Relaxed structures: Zn0.875Cd0.125Se/Zn0.9375Mg0.0625Se on Zn0.875Cd0.125Se(001)

Each layer is strained to the substrate's lattice, and an alloy is one quasirandom cell.

Bulk Zn0.9375Mg0.0625Se, strained in its (001) plane (Zn0.9375Mg0.0625Se), relaxed in r2SCAN+rVV10:
{"group": "P-4m2", "cell": {"a": 8.069, "c": 11.227}, "sites": [["Mg", "1d", 0, 0, 0.5], ["Se", "4j", 0, 0.2501, 0.8751], ["Se", "4j", 0, 0.2569, 0.37], ["Se", "4k", 0.25, 0.5, 0.6251], ["Se", "4k", 0.2508, 0.5, 0.1231], ["Zn", "1a", 0, 0, 0], ["Zn", "1b", 0.5, 0.5, 0], ["Zn", "1c", 0.5, 0.5, 0.5], ["Zn", "2g", 0, 0.5, 0.4996], ["Zn", "2g", 0, 0.5, 0.9996], ["Zn", "8l", 0.2517, 0.2517, 0.2481]]}

A superlattice of the two layers (3 Cd, 1 Mg, 48 Se and 44 Zn atoms), relaxed in r2SCAN:
96
Lattice="8.0695 0 0 0 8.0695 0 0 0 33.9419" pbc="T T T"
Cd 4.046 4.042 0.735
Zn 8.062 4.039 0.744
Zn 4.041 8.062 0.745
Zn 8.061 8.061 0.747
Se 2.019 8.052 2.143
Se 1.917 4.048 2.237
Se 6.05 8.06 2.171
Se 6.155 4.04 2.266
Zn 2.001 1.992 3.554
Zn 6.071 1.992 3.601
Zn 1.999 6.074 3.61
Zn 6.069 6.074 3.624
Se 0.025 2.003 4.982
Se 4.012 2.014 4.953
Se 0.006 6.061 5.033
Se 4.027 6.052 5.004
Zn 0.025 0.019 6.392
Zn 4.006 0.021 6.384
Zn 0.028 4.01 6.394
Zn 4.006 4.01 6.389
Se 6.058 0.095 7.719
Se 6.052 3.921 7.74
Se 2.005 0 7.819
Se 2.016 4.034 7.847
Zn 1.995 1.998 9.243
Zn 6.078 1.992 9.242
Zn 1.991 6.07 9.243
Cd 6.081 6.053 9.25
Se 4.038 1.911 10.598
Se 0.002 2.018 10.698
Se 3.926 6.156 10.708
Se 0.11 6.047 10.807
Zn 0.023 0.027 12.157
Zn 4.012 0.03 12.162
Zn 0.028 4.005 12.162
Cd 4.022 4 12.163
Se 6.054 0.01 13.545
Se 2.016 0.028 13.596
Se 1.916 4.016 13.701
Se 6.164 4.029 13.653
Zn 6.075 1.991 15.005
Zn 1.996 6.082 15.011
Zn 6.074 6.082 14.988
Zn 1.997 1.993 15.057
Se 4.05 2.014 16.401
Se 4.043 6.063 16.373
Se 8.062 6.079 16.422
Se 8.056 1.999 16.451
Zn 4.042 4.048 17.78
Zn 8.061 4.048 17.802
Zn 4.042 8.066 17.796
Zn 8.062 8.066 17.844
Se 6.045 4.049 19.201
Se 2.023 4.05 19.178
Se 2.03 8.063 19.199
Se 6.04 8.067 19.222
Zn 2.021 2.027 20.566
Zn 6.045 2.029 20.595
Zn 2.022 6.051 20.602
Zn 6.047 6.052 20.617
Se 0.014 2.021 21.967
Se 4.018 2.022 21.976
Se 0.006 6.054 22.004
Se 4.028 6.053 22.012
Zn 0.019 0.021 23.385
Zn 4.016 0.021 23.387
Zn 0.018 4.018 23.383
Zn 4.017 4.018 23.386
Se 6.051 3.985 24.748
Se 2.018 0.001 24.815
Se 6.052 0.057 24.755
Se 2.019 4.036 24.807
Zn 2.022 2.023 26.213
Zn 6.046 2.025 26.203
Zn 2.024 6.048 26.222
Mg 6.047 6.051 26.213
Se 4.034 2.024 27.625
Se 8.069 2.03 27.603
Se 0.055 6.038 27.662
Se 3.982 6.046 27.685
Zn 0.018 0.017 28.999
Zn 4.015 0.018 29.044
Zn 0.019 4.015 29.051
Zn 4.016 4.016 29.067
Se 1.991 0.015 30.428
Se 6.075 0.004 30.391
Se 6.059 4.028 30.444
Se 2.01 4.02 30.481
Zn 6.081 1.992 31.823
Zn 1.987 6.075 31.835
Zn 6.081 6.075 31.811
Zn 1.988 1.994 31.861
Se 4.045 1.905 33.178
Se 4.042 6.163 33.157
Se 8.058 2.014 33.289
Se 8.06 6.051 33.268
